Relaxed surfaces of BaGeO3 (Cmcm)

Miller indices refer to the conventional cell with roughly a = 13.2 Å, b = 7.7 Å, c = 10.8 Å. A slab's termination, or an adsorbate's site, needn't be the most stable one. Unless it was free, the lattice is the bulk crystal's, which may come from another functional.

A (111) slab (12 Ba, 12 Ge and 36 O atoms), relaxed in r2SCAN with the first 23 atoms held:
60
Lattice="7.6393 0 0 -3.8096 12.7206 0 0 0 27.9566" pbc="T T F"
O 1.203 2.164 11.846
O 3.369 3.927 11.914
Ge 1.577 3.822 12.086
Ba -0.073 6.976 12.128
O -1.388 11.777 12.43
O 2.604 7.934 12.797
O 0.436 9.702 12.875
Ba 0.053 0.083 13.005
Ge 2.234 9.593 13.054
O 1.203 4.798 13.448
O 5.015 1.118 13.548
Ba 3.81 5.851 13.978
O 2.604 10.584 14.409
O -1.223 6.905 14.508
Ge 5.385 2.109 14.903
Ba -0.073 11.619 14.952
O -0.456 2 15.082
O 5.015 3.768 15.159
O -2.441 12.646 15.526
Ba 0.053 4.726 15.828
Ge -1.597 7.88 15.871
O 4.25 7.776 16.043
O -1.223 9.539 16.111
O 0.917 4.461 7.962
Ba 0.208 9.163 8.544
O 2.5 10.144 8.873
Ge 1.554 5.446 9.181
Ba -0.205 2.534 9.394
O 3.334 5.458 9.409
O 1.211 7.157 9.394
O 5.168 3.246 9.98
O 6.504 0.2 10.223
Ge 2.254 11.27 10.165
Ba 3.814 8.074 10.403
O 0.443 11.233 10.359
Ge 4.397 4.644 10.608
O 0.855 4.701 10.684
O -1.338 9.191 10.697
O 5.225 5.997 11.288
Ba 3.876 1.251 11.426
O 2.947 10.447 11.601
Ge -0.617 10.472 11.642
O 4.681 1.148 16.212
O 2.442 5.755 16.33
Ge 0.631 1.263 16.374
Ba 3.72 10.473 16.791
O 1.534 2.6 16.89
O -0.839 7.032 17.207
Ge 3.173 6.995 17.285
O 1.247 11.382 17.404
O 7.174 0.416 17.506
Ge 5.372 0.349 17.734
Ba 3.828 3.431 17.909
O 2.354 8.397 17.856
O -1.347 4.522 18.195
O 4.201 6.25 18.504
Ge -1.615 6.144 18.667
Ba 0.16 9.112 18.686
O 4.689 1.241 18.979
O -1.021 7.19 19.861

A (100) slab (12 Ba, 12 Ge and 36 O atoms), relaxed in r2SCAN:
60
Lattice="7.6292 0 0 0 10.8684 0 0 0 27.0298" pbc="T T F"
O 1.412 1.137 7.928
O 1.412 4.297 7.928
O 6.217 6.571 7.928
O 6.217 9.731 7.928
Ba 3.815 0 8.156
Ba 3.815 5.434 8.156
Ge 1.69 2.717 8.511
Ge 5.94 8.151 8.511
O 3.516 2.717 8.731
O 4.113 8.151 8.731
Ba 0 0 10.028
Ba 0 5.434 10.028
O 5.216 1.15 10.216
O 0.92 2.717 10.162
Ge 4.501 2.717 10.241
O 5.216 4.284 10.216
O 2.413 6.584 10.216
Ge 3.128 8.151 10.241
O 6.71 8.151 10.162
O 2.413 9.719 10.216
O 3.406 2.717 11.663
O 4.224 8.151 11.663
Ge 1.599 2.717 11.824
Ge 6.03 8.151 11.824
O 1.228 1.177 12.484
O 1.228 4.257 12.484
O 6.401 6.611 12.484
O 6.401 9.691 12.484
Ba 3.815 0 12.562
Ba 3.815 5.434 12.562
Ba 0 0 14.468
O 5.043 1.177 14.546
O 5.043 4.257 14.546
Ba 0 5.434 14.468
O 2.586 6.611 14.546
O 2.586 9.691 14.546
Ge 5.414 2.717 15.206
Ge 2.216 8.151 15.206
O 7.22 2.717 15.366
O 0.409 8.151 15.366
O 1.401 1.15 16.813
Ge 0.687 2.717 16.789
O 1.401 4.284 16.813
O 6.228 6.584 16.813
Ge 6.942 8.151 16.789
O 6.228 9.719 16.813
O 4.734 2.717 16.868
O 2.895 8.151 16.868
Ba 3.815 0 17.001
Ba 3.815 5.434 17.001
O 7.331 2.717 18.298
O 0.298 8.151 18.298
Ge 5.504 2.717 18.519
Ge 2.125 8.151 18.519
Ba 0 0 18.873
Ba 0 5.434 18.873
O 5.227 1.137 19.102
O 5.227 4.297 19.102
O 2.402 6.571 19.102
O 2.402 9.731 19.102

A (110) slab (12 Ba, 12 Ge and 36 O atoms), relaxed in r2SCAN with the first 22 atoms held:
60
Lattice="7.6393 0 0 0 10.8684 0 0 0 27.6926" pbc="T T F"
O 3.369 8.151 11.655
Ge 1.577 8.151 11.856
O 6.416 1.176 12.324
O 6.416 4.259 12.324
Ba 3.81 0 12.419
Ba 3.81 5.434 12.419
O 1.203 6.61 12.513
O 1.203 9.693 12.513
Ge 6.043 2.717 12.981
O 4.25 2.717 13.183
O 5.015 6.601 14.51
O 5.015 9.702 14.51
Ba 0.053 0 14.584
O 2.421 1.176 14.627
Ge 3.177 2.717 14.633
O 6.763 2.717 14.633
O 2.421 4.259 14.627
Ba 0.053 5.434 14.584
Ge 5.385 8.151 15.153
O 7.183 8.151 15.362
O 4.245 2.717 16.085
Ge 6.043 2.717 16.294
O 2.9 2.717 8.019
O 1.293 6.562 7.989
O 1.293 9.74 7.989
Ba 3.646 0.143 8.129
O 6.089 1.174 8.075
O 6.089 4.26 8.075
Ba 3.646 5.291 8.129
Ge 6.659 2.717 8.354
Ge 1.606 8.151 8.535
O 3.429 8.151 8.705
O 0.343 2.717 9.493
Ge 2.206 2.717 9.609
Ba 7.577 5.504 10.233
O 5.157 6.589 10.202
O 0.865 8.151 10.211
Ge 4.433 8.151 10.188
O 5.157 9.714 10.202
Ba 7.577 10.798 10.233
O 2.509 1.169 10.347
O 2.509 4.265 10.347
O 1.33 6.594 16.841
Ge 0.599 8.151 16.832
O 4.679 8.151 16.811
O 1.33 9.708 16.841
O 6.428 1.171 16.936
O 6.428 4.263 16.936
Ba 3.725 5.474 16.916
Ba 3.725 10.829 16.916
O 7.23 8.151 18.319
Ge 5.406 8.151 18.481
O 2.378 1.187 18.788
O 2.378 4.248 18.788
Ba 7.457 0.073 18.958
Ba 7.457 5.361 18.958
Ge 1.765 2.717 19.143
O 5.092 6.574 19.06
O 5.092 9.729 19.06
O 0.165 2.717 19.736

A (101) slab (18 Ba, 18 Ge and 54 O atoms), relaxed in r2SCAN:
90
Lattice="7.6292 0 0 0 17.1275 0 0 0 29.5087" pbc="T T F"
O 4.721 4.319 7.984
O 6.927 14.608 8.436
Ba 3.595 2.215 8.5
O 1.365 2.389 9.448
Ge 5.367 4.84 9.468
O 2.682 10.949 9.463
O 4.399 13.376 9.565
O 7.141 4.657 9.666
Ge 6.17 13.712 9.665
Ba 7.418 16.839 9.95
Ba 3.88 8.827 10.103
O 5.008 6.337 10.256
Ge 3.346 12.173 10.426
O 6.889 12.22 10.395
O 4.889 0.823 10.548
Ge 0.539 3.455 10.523
O 4.629 3.582 10.595
O 6.378 9.311 10.852
O 6.246 14.886 11.003
Ba 7.446 7.011 11.3
O 7.097 2.305 11.423
Ge 6.235 10.926 11.449
Ba 3.833 15.462 11.376
Ge 5.315 2.204 11.527
O 4.453 11.171 11.504
O 2.546 13.144 11.644
O 1.306 4.423 11.735
O 1.233 16.351 12.05
O 2.486 7.763 12.085
Ba 3.703 5.194 12.637
Ba 0.114 13.714 12.72
O 6.682 11.282 13.092
O 4.944 2.573 13.164
O 6.147 6.019 13.515
O 5.2 14.451 13.631
Ge 2.137 8.238 13.706
Ge 1.619 16.795 13.667
O 3.401 16.61 13.792
O 0.346 8.095 13.866
Ba 3.857 12.037 14.023
Ba 7.595 3.401 14.093
O 1.268 1.166 14.419
O 2.564 9.711 14.472
O 2.852 6.954 14.754
Ge 6.894 6.954 14.754
O 0.93 15.517 14.754
Ge 4.484 15.517 14.754
O 2.564 4.196 15.037
O 1.268 12.742 15.09
Ba 7.595 10.507 15.416
Ba 3.857 1.87 15.486
O 0.346 5.813 15.643
O 3.401 14.425 15.716
Ge 2.137 5.669 15.803
Ge 1.619 14.24 15.841
O 5.2 16.583 15.878
O 6.147 7.888 15.994
O 4.944 11.334 16.345
O 6.682 2.625 16.417
Ba 0.114 0.193 16.789
Ba 3.703 8.713 16.872
O 2.486 6.144 17.424
O 1.233 14.684 17.459
O 1.306 9.485 17.773
O 2.546 0.763 17.865
O 4.453 2.736 18.004
Ge 5.315 11.703 17.981
Ge 6.235 2.981 18.06
O 7.097 11.602 18.086
Ba 3.833 15.572 18.132
Ba 7.446 6.896 18.208
O 6.246 16.149 18.506
O 6.378 4.596 18.657
O 4.629 10.325 18.913
Ge 0.539 10.452 18.986
O 4.889 13.084 18.96
Ge 3.346 1.734 19.083
O 6.889 1.687 19.114
O 5.008 7.57 19.253
Ba 3.88 5.081 19.406
Ba 7.418 14.196 19.559
Ge 6.17 0.196 19.844
O 7.141 9.251 19.843
O 4.399 0.532 19.944
O 2.682 2.958 20.045
Ge 5.367 9.067 20.04
O 1.365 11.518 20.061
Ba 3.595 11.692 21.009
O 6.927 16.427 21.073
O 4.721 9.589 21.525

A (221) slab (24 Ba, 24 Ge and 72 O atoms), relaxed in r2SCAN with the first 65 atoms held:
120
Lattice="7.6393 0 0 -3.8096 22.7196 0 0 0 30.8508" pbc="T T F"
O 0.436 1.533 12.198
O 2.607 14.5 12.211
Ba 3.757 21.426 12.152
Ge 2.234 1.472 12.399
Ge 2.233 12.834 12.391
O 0.44 12.776 12.584
Ba 0 15.597 12.643
O -1.205 22.521 12.562
O 1.205 8.674 12.724
O -0.44 18.419 12.703
Ge 1.576 7.003 12.887
Ge -2.233 18.361 12.895
O 3.374 6.942 13.088
Ba 3.882 9.768 13.134
O -2.607 16.695 13.075
O 2.604 2.769 13.465
O -1.388 10.881 13.517
Ba -0.073 3.906 13.733
O 5.198 5.043 14.035
Ge -0.633 12.354 13.971
O 2.954 12.353 13.972
O -2.607 19.644 13.972
Ba 0 20.797 14.224
O -1.388 13.83 14.414
O 0.856 6.52 14.476
Ge 4.442 6.52 14.477
O 2.607 21.949 14.476
Ba 3.882 14.967 14.715
O 5.198 7.993 14.932
O 1.205 16.105 14.983
Ba -0.073 9.105 15.314
O 6.416 2.179 15.373
O 0.436 11.931 15.36
Ge 6.043 0.513 15.553
Ge 2.234 11.87 15.561
O 4.25 0.454 15.746
O 2.604 10.2 15.724
Ba 3.81 3.276 15.805
O 3.369 6.098 15.865
O 1.205 19.072 15.886
Ge 1.576 17.401 16.049
Ge 1.577 6.039 16.057
O 1.203 4.373 16.237
O 3.374 17.341 16.25
Ba 3.882 20.167 16.296
O 2.604 13.167 16.627
O -1.388 21.279 16.679
Ba -0.073 14.304 16.895
Ge 3.177 0.032 17.133
O 6.763 0.032 17.134
O 1.203 7.323 17.134
O -2.441 15.441 17.197
Ba 3.81 8.475 17.386
O 2.421 1.509 17.576
O -1.223 9.627 17.638
O 0.856 16.918 17.639
Ge 4.442 16.918 17.639
Ba 0.053 2.646 17.877
O 5.015 3.783 18.145
O -2.441 18.391 18.094
O -1.223 12.577 18.535
Ba -0.073 19.503 18.476
O 0.436 22.329 18.522
Ge -1.597 10.911 18.715
Ge 2.234 22.268 18.723
Ba -3.538 22.655 8.095
O 2.575 1.005 8.222
O -2.875 17.925 8.778
O 2.576 4.063 9.056
Ge 2.285 2.399 9.21
O 0.458 2.289 9.349
O -2.608 20.917 9.452
Ba 0.191 5.266 9.578
O -0.172 7.98 9.585
Ge -2.26 19.209 9.689
O -0.481 19.313 9.913
O 5.281 6.235 10.074
O 6.311 0.446 10.226
Ge 5.87 7.818 10.17
Ba 0.017 22.062 10.186
Ba 3.606 16.416 10.654
O 2.977 1.908 10.805
Ge 7.038 1.934 10.772
O 5.243 9.181 10.929
O 1.34 17.294 10.95
O 6.289 3.423 11.142
Ba 0.158 10.31 11.166
O 2.531 11.539 11.313
Ge 0.583 18.801 11.266
O -2.967 18.882 11.333
Ba 3.916 4.57 11.557
O 1.405 20.278 11.629
O 1.218 5.716 11.793
O 2.548 20.602 18.728
O 4.255 10.839 18.86
Ba 3.691 13.673 18.908
O 3.329 16.34 18.937
O 5.079 6.751 18.982
Ge 5.367 5.065 19.291
Ge 1.551 16.474 19.279
O -0.397 5.02 19.374
O 1.184 14.759 19.405
Ba 0.041 7.945 19.592
O 6.334 0.95 19.672
O 2.515 8.908 19.828
Ba 3.995 2.143 20.015
O 1.545 3.173 20.222
O -0.857 10.439 20.249
O 0.915 17.707 20.228
Ge 3.204 10.433 20.292
Ge 0.949 4.715 20.457
O 2.331 11.898 20.465
O 4.706 4.61 20.821
Ba 0.158 12.886 21.067
O 1.509 6.108 21.178
Ba 3.976 7.167 21.49
O 4.232 10.053 21.676
O -1.337 8.312 21.91
Ge -1.603 10.017 21.906
O -0.996 11.323 22.789

A (312) slab (24 Ba, 24 Ge and 72 O atoms), relaxed in r2SCAN with the first 74 atoms held:
120
Lattice="13.22 0 0 0.0117 13.2846 0 0 0 32.3389" pbc="T T F"
O 8.815 7.218 12.339
Ge 2.204 7.083 12.53
O 2.927 0.333 12.684
O 5.829 0.333 12.683
O 2.199 8.779 12.798
O 6.506 8.68 12.938
O 11.119 8.685 12.948
O 8.694 11.4 13.142
O 0.087 11.405 13.151
O 4.394 11.306 13.291
O 0.752 6.468 13.406
O 3.654 6.468 13.405
Ge 4.389 13.002 13.559
O 10.998 12.868 13.75
O 8.803 4.06 14.15
O 4.503 3.951 14.289
O 13.11 3.962 14.29
Ge 9.336 12.455 14.337
Ge 12.649 12.452 14.342
Ba 6.593 2.302 14.607
Ba 11.037 2.34 14.553
Ba 13.208 8.945 14.607
Ba 4.433 8.982 14.553
Ba 2.148 2.264 14.661
Ba 8.764 8.907 14.661
O 0.075 0.643 14.924
O 8.682 0.653 14.925
Ge 0.548 5.437 14.872
Ge 3.861 5.434 14.877
O 4.382 0.544 15.064
O 2.199 5.021 15.464
Ge 8.808 4.887 15.655
O 9.543 11.421 15.808
O 12.445 11.421 15.808
O 8.803 6.583 15.923
O 4.503 6.489 16.072
O 13.11 6.484 16.063
O 2.078 9.204 16.266
O 6.691 9.209 16.276
O 10.998 9.11 16.416
O 7.356 4.271 16.531
O 10.258 4.271 16.53
Ge 10.993 10.806 16.684
O 4.382 10.672 16.875
O 2.187 1.864 17.275
O 6.494 1.765 17.415
O 11.107 1.755 17.414
Ge 2.72 10.259 17.462
Ge 6.033 10.256 17.467
Ba 4.422 0.144 17.678
Ba 13.197 0.106 17.732
Ba 6.593 6.748 17.732
Ba 11.037 6.786 17.678
Ba 8.752 0.068 17.786
Ba 2.148 6.71 17.786
Ge 7.152 3.241 17.997
Ge 10.465 3.237 18.002
O 2.078 11.741 18.05
O 6.691 11.731 18.048
O 10.998 11.632 18.189
O 8.803 2.825 18.589
Ge 2.192 2.69 18.78
O 2.927 9.225 18.933
O 5.829 9.225 18.933
O 2.187 4.386 19.048
O 6.494 4.287 19.188
O 11.107 4.292 19.197
O 0.075 7.012 19.4
O 8.682 7.007 19.391
O 4.382 6.913 19.541
O 0.74 2.075 19.656
O 3.642 2.075 19.655
Ge 4.377 8.609 19.809
O 10.986 8.475 20
O 8.95 8.569 7.764
Ge 8.93 9.12 9.314
O 9.024 10.769 9.946
O 6.793 0.332 10.127
O 1.9 0.136 10.236
O 10.4 8.48 10.321
O 7.4 8.653 10.276
O 4.316 1.903 10.735
O 2.18 6.193 11.067
Ge 2.661 1.338 11.165
Ge 5.989 1.369 11.18
Ba 6.867 11.276 11.223
Ba 0.153 4.689 11.389
O 6.504 6.088 11.417
Ba 4.442 4.551 11.482
Ba 10.896 10.896 11.464
Ba 8.55 4.631 11.591
O 11.103 5.895 11.604
Ba 2.18 11.262 11.645
O 1.927 2.813 11.744
Ge 7.155 7.673 11.704
O 6.653 2.866 11.811
Ge 10.505 7.516 11.784
O 13.148 12.826 20.528
Ge 12.645 8.02 20.635
Ge 9.296 8.177 20.555
O 4.654 12.88 20.595
Ba 4.401 4.43 20.694
O 8.697 9.798 20.735
Ba 11.251 11.062 20.748
Ba 8.905 4.797 20.875
O 0.077 9.605 20.922
Ba 6.428 11.004 20.95
Ba 2.139 11.141 20.857
Ba 12.933 4.416 21.116
Ge 0.58 1.039 21.159
Ge 3.908 1.07 21.174
O 4.401 9.499 21.272
O 2.253 0.505 21.604
O 9.401 7.212 22.018
O 4.669 2.272 22.103
O 12.401 7.04 22.062
O 12.996 2.076 22.212
O 10.777 4.924 22.393
Ge 10.871 6.573 23.025
O 10.85 7.124 24.574

A (001) slab (12 Ba, 12 Ge and 36 O atoms), relaxed in r2SCAN:
60
Lattice="7.6292 0 0 0 13.2374 0 0 0 26.6684" pbc="T T F"
Ba 4.078 6.619 8.287
Ba 1.268 2.394 8.879
Ba 1.268 10.843 8.879
O 6.502 2.433 9.119
O 2.778 4.483 9.102
O 6.256 6.619 9.095
O 2.778 8.754 9.102
O 6.502 10.805 9.119
O 1.966 0 9.383
O 4.057 1.503 10.486
Ge 5.853 1.674 10.5
Ge 5.853 11.563 10.5
O 4.057 11.735 10.486
O 6.497 0 10.587
Ge 7.081 6.619 10.583
Ge 3.112 0 10.691
Ge 2.317 5.015 10.684
O 0.544 5.18 10.654
O 0.544 8.058 10.654
Ge 2.317 8.223 10.684
O 3.112 6.619 10.805
O 6.286 2.281 12.078
O 6.277 6.619 12.116
O 6.286 10.957 12.078
O 2.643 4.218 12.161
O 2.643 9.019 12.161
O 2.47 0 12.294
Ba 7.497 0 13.193
Ba 7.577 4.337 13.271
Ba 7.577 8.9 13.271
Ba 3.867 2.282 13.397
Ba 3.867 10.956 13.397
Ba 3.947 6.619 13.476
O 1.345 6.619 14.375
O 1.172 2.4 14.507
O 1.172 10.837 14.507
O 5.166 0 14.552
O 5.158 4.338 14.591
O 5.158 8.899 14.591
O 0.702 0 15.863
O 3.271 1.439 16.014
Ge 1.497 1.604 15.984
Ge 0.703 6.619 15.978
Ge 1.497 11.633 15.984
O 3.271 11.798 16.014
Ge 4.363 0 16.086
O 4.947 6.619 16.081
Ge 5.591 4.944 16.168
O 7.387 5.116 16.183
O 7.387 8.122 16.183
Ge 5.591 8.293 16.168
O 1.849 6.619 17.285
O 4.942 4.186 17.549
O 4.942 9.051 17.549
O 5.188 0 17.573
O 1.037 2.136 17.567
O 1.037 11.102 17.567
Ba 2.547 4.225 17.789
Ba 2.547 9.013 17.789
Ba 7.365 0 18.381

A (221) slab (24 Ba, 24 Ge and 72 O atoms), relaxed in r2SCAN with the first 72 atoms held:
120
Lattice="7.6393 0 0 -3.8096 22.7196 0 0 0 31.3584" pbc="T T F"
O 0.436 1.533 12.198
O 2.607 14.5 12.211
Ba 3.757 21.426 12.152
Ge 2.234 1.472 12.399
Ge 2.233 12.834 12.391
O 0.44 12.776 12.584
Ba 0 15.597 12.643
O -1.205 22.521 12.562
O 1.205 8.674 12.724
O -0.44 18.419 12.703
Ge 1.576 7.003 12.887
Ge -2.233 18.361 12.895
O 3.374 6.942 13.088
Ba 3.882 9.768 13.134
O -2.607 16.695 13.075
O 2.604 2.769 13.465
O -1.388 10.881 13.517
Ba -0.073 3.906 13.733
O 5.198 5.043 14.035
Ge -0.633 12.354 13.971
O 2.954 12.353 13.972
O -2.607 19.644 13.972
Ba 0 20.797 14.224
O -1.388 13.83 14.414
O 0.856 6.52 14.476
Ge 4.442 6.52 14.477
O 2.607 21.949 14.476
Ba 3.882 14.967 14.715
O 5.198 7.993 14.932
O 1.205 16.105 14.983
Ba -0.073 9.105 15.314
O 6.416 2.179 15.373
O 0.436 11.931 15.36
Ge 6.043 0.513 15.553
Ge 2.234 11.87 15.561
O 4.25 0.454 15.746
O 2.604 10.2 15.724
Ba 3.81 3.276 15.805
O 3.369 6.098 15.865
O 1.205 19.072 15.886
Ge 1.576 17.401 16.049
Ge 1.577 6.039 16.057
O 1.203 4.373 16.237
O 3.374 17.341 16.25
Ba 3.882 20.167 16.296
O 2.604 13.167 16.627
O -1.388 21.279 16.679
Ba -0.073 14.304 16.895
Ge 3.177 0.032 17.133
O 6.763 0.032 17.134
O 1.203 7.323 17.134
O -2.441 15.441 17.197
Ba 3.81 8.475 17.386
O 2.421 1.509 17.576
O -1.223 9.627 17.638
O 0.856 16.918 17.639
Ge 4.442 16.918 17.639
Ba 0.053 2.646 17.877
O 5.015 3.783 18.145
O -2.441 18.391 18.094
O -1.223 12.577 18.535
Ba -0.073 19.503 18.476
O 0.436 22.329 18.522
Ge -1.597 10.911 18.715
Ge 2.234 22.268 18.723
O 4.25 10.852 18.908
O 2.604 20.598 18.886
O 5.015 6.751 19.048
Ba 3.81 13.674 18.967
O 3.369 16.496 19.027
Ge 5.385 5.08 19.211
Ge 1.577 16.438 19.219
Ba 0.244 0.035 8.112
O 2.537 0.978 8.273
O -2.847 17.9 8.801
O 2.978 3.965 9.02
Ge 2.299 2.441 9.206
O 0.485 2.344 9.403
O -2.643 20.905 9.439
Ge -2.255 19.228 9.677
O -0.476 19.317 9.905
O 6.353 0.45 10.216
Ba 0.044 22.147 10.156
Ba 3.6 16.502 10.617
O 2.967 1.893 10.826
Ge 7.024 1.983 10.782
O 1.306 17.276 10.957
Ba 0.237 10.336 11.327
O 2.507 11.473 11.348
Ge 0.574 18.81 11.258
O -2.959 18.868 11.333
O 6.068 3.25 11.374
Ba 3.801 4.453 11.502
O 1.418 20.256 11.655
O 1.212 5.794 11.766
O 1.271 14.712 19.291
O -0.461 4.926 19.42
Ba 0.091 7.836 19.687
O 6.394 0.881 19.772
O 2.451 8.98 19.837
Ba 3.762 2.172 19.994
O -0.844 10.448 20.239
O 0.862 17.622 20.191
Ge 3.202 10.449 20.342
O 1.268 2.967 20.458
O 2.408 11.966 20.523
O 4.655 4.566 20.751
Ge 0.609 4.559 20.853
O 1.57 5.942 21.033
Ba 0.196 12.847 21.084
O 4.233 10.065 21.718
Ba 3.849 7.151 21.777
O -1.327 8.31 21.9
Ge -1.595 10.005 21.897
Ba 7.343 1.478 22.017
O -0.495 4.101 22.192
O 5.068 2.378 22.344
Ge 5.327 4.113 22.404
O -0.973 11.323 22.763
O 4.665 5.268 23.413

A (331) slab (30 Ba, 30 Ge and 90 O atoms), relaxed in r2SCAN with the first 76 atoms held:
150
Lattice="7.6393 0 0 -3.8096 33.2685 0 0 0 29.714" pbc="T T F"
Ge 2.234 1.893 12.238
Ge 1.576 7.446 12.199
Ba 3.882 10.222 12.182
Ba 0 21.303 12.219
Ba 3.757 32.385 12.256
O 3.374 7.404 12.405
O 2.607 22.474 12.36
O 6.251 11.365 12.457
O 2.604 0.245 12.56
Ge -0.633 12.875 12.769
O 2.954 12.875 12.77
O 2.607 25.496 12.972
O -1.388 14.387 13.07
O -0.44 29.444 13.09
O 2.604 3.285 13.176
Ba -0.073 4.443 13.336
Ba 3.882 15.547 13.261
Ge 2.233 23.855 13.31
Ba 0 26.629 13.298
Ge -2.233 29.404 13.287
O 1.205 16.705 13.421
O 5.198 5.603 13.527
O 0.44 23.815 13.507
O -2.607 27.763 13.625
O 0.856 7.116 13.827
Ge 4.442 7.115 13.828
O 1.205 19.745 14.037
O 5.198 8.625 14.14
O 0.436 12.586 14.192
O -2.607 30.784 14.237
Ba 3.882 20.873 14.341
Ba -0.073 9.769 14.415
Ge 2.234 12.545 14.398
Ge 1.576 18.097 14.359
Ba 0 31.955 14.378
O 2.607 33.126 14.519
O 3.374 18.056 14.564
O -1.388 22.017 14.616
O 2.604 10.897 14.72
Ge -0.633 23.526 14.929
O 2.954 23.526 14.929
O 6.416 2.879 15.132
O 3.369 6.827 15.249
O -1.388 25.038 15.229
O 2.604 13.937 15.336
Ge 1.577 6.787 15.446
Ba 3.882 26.199 15.421
Ge 6.043 1.238 15.47
Ba 3.81 4.013 15.458
Ba -0.073 15.094 15.495
O 1.205 27.357 15.58
O 4.25 1.198 15.667
O 5.198 16.255 15.687
O 1.203 5.146 15.784
O 0.856 17.767 15.986
Ge 4.442 17.767 15.987
O 1.205 30.397 16.196
O 5.198 19.277 16.299
O 1.203 8.167 16.397
O 0.436 23.238 16.352
Ba 3.81 9.338 16.538
Ge 1.576 28.749 16.518
Ba 3.882 31.525 16.5
Ba -0.073 20.42 16.575
Ge 2.234 23.196 16.557
O 6.416 10.509 16.679
O 3.374 28.707 16.723
O -1.388 32.669 16.776
O 2.604 21.549 16.879
Ge 3.177 0.91 17.088
O 6.763 0.91 17.089
O -1.223 13.531 17.291
O 2.421 2.422 17.388
O 3.369 17.479 17.408
O 2.604 24.588 17.495
Ba 0.053 3.582 17.58
O 2.59 1.016 8.14
Ba -3.521 33.209 8.066
O 2.596 4.146 8.663
O -0.171 8.083 8.782
Ge 2.289 2.509 8.972
O 0.457 2.414 9.068
Ba 0.215 5.439 9.056
O -2.845 28.555 9.26
Ge 5.883 7.996 9.406
O 5.308 6.402 9.482
O -2.616 31.61 9.619
O 5.236 9.405 10.048
Ge -2.255 29.939 10.026
O 6.3 0.653 10.113
Ba 0.135 10.639 10.15
O -0.474 30.083 10.244
Ba 0.018 32.845 10.215
O 2.503 11.743 10.279
Ge 7.027 2.191 10.505
O 2.98 2.174 10.613
O 6.288 3.7 10.788
O 2.511 14.851 10.847
O -0.221 18.835 10.947
Ba 3.921 4.918 11.074
Ge 2.215 13.2 11.145
Ba 3.605 27.201 11.231
O 1.229 6.028 11.262
O 0.383 13.146 11.308
Ba 0.157 16.064 11.274
Ge -1.819 18.691 11.536
O 1.368 28.182 11.474
O 5.233 17.113 11.61
Ge 0.595 29.702 11.63
O -2.969 29.786 11.697
O 1.169 9.06 11.827
O 0.44 1.872 11.93
O 1.394 31.213 11.894
O 5.203 20.152 12.12
Ba 3.686 14.696 17.53
Ge 6.026 11.896 17.616
Ba 0.241 25.851 17.634
O 5.113 4.766 17.674
Ge 1.574 17.524 17.665
O -2.273 26.94 17.69
O 4.243 11.841 17.775
Ge -2.889 28.481 17.806
O 1.244 15.819 17.96
O 0.899 28.421 18.097
O 5.112 7.79 18.294
O -2.329 29.952 18.351
O 4.187 0.587 18.524
O 0.872 18.816 18.485
Ba 0.163 30.934 18.604
Ge 6.007 0.563 18.718
Ge 5.413 6.141 18.726
O -0.358 6.097 18.839
Ba 0.061 9.056 18.762
O 2.527 10.009 18.949
O 2.501 32.153 18.896
O -0.865 11.572 19.19
Ge 3.209 11.582 19.248
O 2.334 13.052 19.288
O 6.316 2.001 19.581
Ba 3.99 3.347 19.719
Ba 0.158 14.101 19.747
O 1.55 4.331 19.873
Ge 0.974 5.901 19.955
O 4.727 5.788 20.275
O 1.543 7.341 20.561
Ba 3.999 8.466 20.725
O 4.244 11.324 20.659
Ge 6.051 11.32 20.883
O 6.316 9.619 21.058
O -0.977 12.701 21.638
